Relaxed structures: I4/mmm In(110) on 4H SiC(10-10)

11 cells of In(110) on 4 of SiC(10-10), with [2-2-1] along [1-21-3]; the film is strained by +2.5% and −0.6% in the plane and −1.7% along its normal. The learned potential PET-MAD placed the film on the substrate, for up to three pairs of terminations. DFT then relaxed up to 6 Å on each side of the interface, with the rest of the substrate held and the rest of the film rigid, and the same atoms of each slab alone.

The interface (C112In55Si112), relaxed in r2SCAN+rVV10:
279
Lattice="3.074 10.0628 0 -12.2959 0 0 0 0 43.2" pbc="T T F"
C -10.76 0.694 7.218
C -7.686 0.694 7.218
C -4.612 0.694 7.218
C -1.539 0.694 7.218
Si -10.759 2.399 7.279
Si -7.686 2.399 7.279
Si -4.612 2.399 7.279
Si -1.538 2.399 7.279
C -9.224 3.258 7.837
C -6.15 3.258 7.837
C -3.076 3.258 7.837
C -0.002 3.258 7.837
Si -9.224 9.985 7.827
Si -6.15 9.985 7.827
Si -3.076 9.985 7.827
Si -0.002 9.985 7.827
Si -9.224 5.066 8.133
Si -6.15 5.066 8.133
Si -3.076 5.066 8.133
Si -0.002 5.066 8.133
C -9.224 8.194 8.064
C -6.15 8.194 8.064
C -3.076 8.194 8.064
C -0.002 8.194 8.064
Si -7.687 7.62 8.799
Si -4.613 7.62 8.799
Si -1.539 7.62 8.799
Si 1.535 7.62 8.799
C -7.686 5.689 8.871
C -4.612 5.689 8.871
C -1.538 5.689 8.871
C 1.536 5.689 8.871
C -9.223 0.627 9.745
C -6.149 0.627 9.745
C -3.075 0.627 9.745
C -0.001 0.627 9.745
Si -9.222 2.467 9.78
Si -6.148 2.467 9.78
Si -3.074 2.467 9.78
Si 0 2.467 9.78
Si -10.759 0.002 10.615
Si -7.685 0.002 10.615
Si -4.612 0.002 10.615
Si -1.538 0.002 10.615
C -10.759 3.169 10.603
C -7.685 3.169 10.603
C -4.612 3.169 10.603
C -1.538 3.169 10.603
Si -7.685 5.047 10.675
Si -4.611 5.047 10.675
Si -1.537 5.047 10.675
Si 1.537 5.047 10.675
C -7.686 8.179 10.652
C -4.612 8.179 10.652
C -1.538 8.179 10.652
C 1.536 8.179 10.652
C -9.223 5.664 11.52
C -6.149 5.664 11.52
C -3.075 5.664 11.52
C -0.001 5.664 11.52
Si -9.222 7.579 11.514
Si -6.148 7.579 11.514
Si -3.074 7.579 11.514
Si 0 7.579 11.514
C -10.759 0.625 12.409
C -7.685 0.625 12.409
C -4.611 0.625 12.409
C -1.537 0.625 12.409
Si -10.759 2.516 12.409
Si -7.685 2.516 12.409
Si -4.611 2.516 12.409
Si -1.537 2.516 12.409
Si -9.222 0.001 13.297
Si -6.148 0.001 13.297
Si -3.074 0.001 13.297
Si 0 0.001 13.297
C -9.222 3.147 13.297
C -6.148 3.147 13.297
C -3.074 3.147 13.297
C 0 3.147 13.297
Si -9.222 5.033 13.297
Si -6.148 5.033 13.297
Si -3.074 5.033 13.297
Si 0 5.033 13.297
C -9.222 8.178 13.297
C -6.148 8.178 13.297
C -3.074 8.178 13.297
C 0 8.178 13.297
C -7.685 5.656 14.184
C -4.611 5.656 14.184
C -1.537 5.656 14.184
C 1.537 5.656 14.184
Si -7.685 7.548 14.184
Si -4.611 7.548 14.184
Si -1.537 7.548 14.184
Si 1.537 7.548 14.184
C -9.222 0.625 15.071
C -6.148 0.625 15.071
C -3.074 0.625 15.071
C 0 0.625 15.071
Si -9.222 2.516 15.071
Si -6.148 2.516 15.071
Si -3.074 2.516 15.071
Si 0 2.516 15.071
Si -10.759 0.001 15.959
Si -7.685 0.001 15.959
Si -4.611 0.001 15.959
Si -1.537 0.001 15.959
C -10.759 3.147 15.959
C -7.685 3.147 15.959
C -4.611 3.147 15.959
C -1.537 3.147 15.959
Si -7.685 5.033 15.959
Si -4.611 5.033 15.959
Si -1.537 5.033 15.959
Si 1.537 5.033 15.959
C -7.685 8.178 15.959
C -4.611 8.178 15.959
C -1.537 8.178 15.959
C 1.537 8.178 15.959
C -9.222 5.656 16.846
C -6.148 5.656 16.846
C -3.074 5.656 16.846
C 0 5.656 16.846
Si -9.222 7.548 16.846
Si -6.148 7.548 16.846
Si -3.074 7.548 16.846
Si 0 7.548 16.846
C -10.759 0.625 17.733
C -7.685 0.625 17.733
C -4.611 0.625 17.733
C -1.537 0.625 17.733
Si -10.759 2.516 17.733
Si -7.685 2.516 17.733
Si -4.611 2.516 17.733
Si -1.537 2.516 17.733
Si -9.222 0.001 18.621
Si -6.148 0.001 18.621
Si -3.074 0.001 18.621
Si 0 0.001 18.621
C -9.222 3.147 18.621
C -6.148 3.147 18.621
C -3.074 3.147 18.621
C 0 3.147 18.621
Si -9.222 5.033 18.621
Si -6.148 5.033 18.621
Si -3.074 5.033 18.621
Si 0 5.033 18.621
C -9.222 8.178 18.621
C -6.148 8.178 18.621
C -3.074 8.178 18.621
C 0 8.178 18.621
C -7.685 5.656 19.508
C -4.611 5.656 19.508
C -1.537 5.656 19.508
C 1.537 5.656 19.508
Si -7.685 7.548 19.508
Si -4.611 7.548 19.508
Si -1.537 7.548 19.508
Si 1.537 7.548 19.508
C -9.223 0.629 20.397
C -6.149 0.628 20.397
C -3.073 0.628 20.396
C 0.002 0.626 20.396
Si -9.222 2.526 20.402
Si -6.15 2.523 20.398
Si -3.072 2.524 20.398
Si 0.002 2.522 20.398
Si -10.758 0 21.278
Si -7.687 0.005 21.276
Si -4.61 0.001 21.273
Si -1.536 -0.001 21.273
C -10.76 3.147 21.284
C -7.684 3.149 21.285
C -4.613 3.149 21.272
C -1.532 3.147 21.276
Si -7.682 5.032 21.307
Si -4.616 5.033 21.284
Si -1.526 5.03 21.29
Si 1.532 5.031 21.308
C -7.681 8.177 21.281
C -4.614 8.184 21.287
C -1.536 8.183 21.276
C 1.536 8.177 21.282
C -3.073 5.662 22.139
C -9.223 5.648 22.203
C -6.137 5.65 22.208
C -0.004 5.646 22.22
Si -9.217 7.532 22.153
Si -6.148 7.534 22.168
Si -3.07 7.545 22.151
Si -0.006 7.529 22.156
C -1.534 0.637 23.049
C -10.76 0.642 23.062
C -7.69 0.644 23.054
C -4.614 0.645 23.058
Si -10.761 2.549 23.08
Si -7.687 2.55 23.083
Si -4.611 2.544 23.062
Si -1.532 2.544 23.069
Si -9.221 0.006 23.921
Si -6.156 0.012 23.917
Si -3.074 0.007 23.904
Si -0.001 0 23.922
C -9.227 3.155 23.944
C -6.14 3.152 23.933
C -3.073 3.165 23.892
C -0.002 3.156 23.94
Si -3.069 5.037 23.914
C -9.206 8.185 23.918
C -3.063 8.206 23.933
C -0.017 8.194 23.921
Si -9.225 5.016 24.023
Si -6.109 5.014 24.04
C -6.155 8.191 23.955
Si -0.026 5.015 24.076
C -7.668 5.662 24.839
C -4.554 5.696 24.843
C -1.591 5.676 24.84
Si -7.689 7.523 24.811
Si -4.596 7.538 24.781
Si -1.541 7.523 24.796
Si 1.537 7.567 24.76
C 1.535 5.713 24.871
In -9.265 1.956 25.903
In -6.062 2.003 25.928
In -0.004 2.05 25.934
In -3.107 2.098 25.924
In 1.447 9.558 26.562
In -3.057 5.239 26.704
In -4.551 9.391 26.758
In -7.552 4.776 26.889
In 1.629 5.434 27.105
In -7.894 8.551 27.215
In -1.423 8.412 27.281
In -10.852 2.865 28.495
In -7.813 2.237 28.703
In -5.128 0.773 28.764
In -2.683 2.807 28.862
In -0.805 5.381 28.944
In -0.188 0.472 29.012
In -5.399 4.792 28.986
In -3.508 7.328 29.105
In 0.965 7.988 29.059
In -8.518 6.39 29.178
In -6.099 9.375 29.309
In -2.189 0.525 31.34
In -9.735 1.44 31.34
In -4.984 2.355 31.34
In -0.233 3.27 31.34
In -7.778 4.185 31.34
In -3.028 5.099 31.34
In 1.723 6.014 31.34
In -5.822 6.929 31.34
In -1.072 7.844 31.34
In -8.617 8.759 31.34
In -3.866 9.674 31.34
In -4.566 0.062 33.632
In 0.185 0.977 33.632
In -7.36 1.892 33.632
In -2.61 2.807 33.632
In -10.155 3.721 33.632
In -5.404 4.636 33.632
In -0.653 5.551 33.632
In -8.199 6.466 33.632
In -3.448 7.381 33.632
In 1.303 8.295 33.632
In -6.242 9.21 33.632
In -2.191 0.523 35.948
In -9.736 1.437 35.948
In -4.986 2.352 35.948
In -0.235 3.267 35.948
In -7.78 4.182 35.948
In -3.029 5.097 35.948
In 1.721 6.011 35.948
In -5.824 6.926 35.948
In -1.073 7.841 35.948
In -8.618 8.756 35.948
In -3.868 9.671 35.948

The strained slab of I4/mmm In(110) alone (In55), relaxed in r2SCAN+rVV10:
55
Lattice="3.074 10.0628 0 -12.2959 0 0 0 0 22.4" pbc="T T F"
In -2.303 0.524 6.592
In -9.848 1.439 6.592
In -5.097 2.354 6.592
In -0.347 3.269 6.592
In -7.892 4.184 6.592
In -3.141 5.098 6.592
In 1.61 6.013 6.592
In -5.936 6.928 6.592
In -1.185 7.843 6.592
In -8.73 8.758 6.592
In -3.98 9.672 6.592
In -4.677 0.066 8.908
In 0.073 0.98 8.908
In -7.472 1.895 8.908
In -2.721 2.81 8.908
In -10.266 3.725 8.908
In -5.516 4.64 8.908
In -0.765 5.554 8.908
In -8.31 6.469 8.908
In -3.559 7.384 8.908
In 1.191 8.299 8.908
In -6.354 9.214 8.908
In -2.3 0.524 11.2
In -9.845 1.439 11.2
In -5.094 2.354 11.2
In -0.344 3.269 11.2
In -7.889 4.184 11.2
In -3.138 5.098 11.2
In 1.613 6.013 11.2
In -5.933 6.928 11.2
In -1.182 7.843 11.2
In -8.727 8.758 11.2
In -3.976 9.672 11.2
In -4.676 0.061 13.492
In 0.075 0.976 13.492
In -7.471 1.891 13.492
In -2.72 2.805 13.492
In -10.265 3.72 13.492
In -5.515 4.635 13.492
In -0.764 5.55 13.492
In -8.309 6.465 13.492
In -3.558 7.379 13.492
In 1.192 8.294 13.492
In -6.353 9.209 13.492
In -2.301 0.521 15.808
In -9.847 1.436 15.808
In -5.096 2.351 15.808
In -0.345 3.266 15.808
In -7.89 4.181 15.808
In -3.14 5.095 15.808
In 1.611 6.01 15.808
In -5.934 6.925 15.808
In -1.184 7.84 15.808
In -8.729 8.755 15.808
In -3.978 9.669 15.808
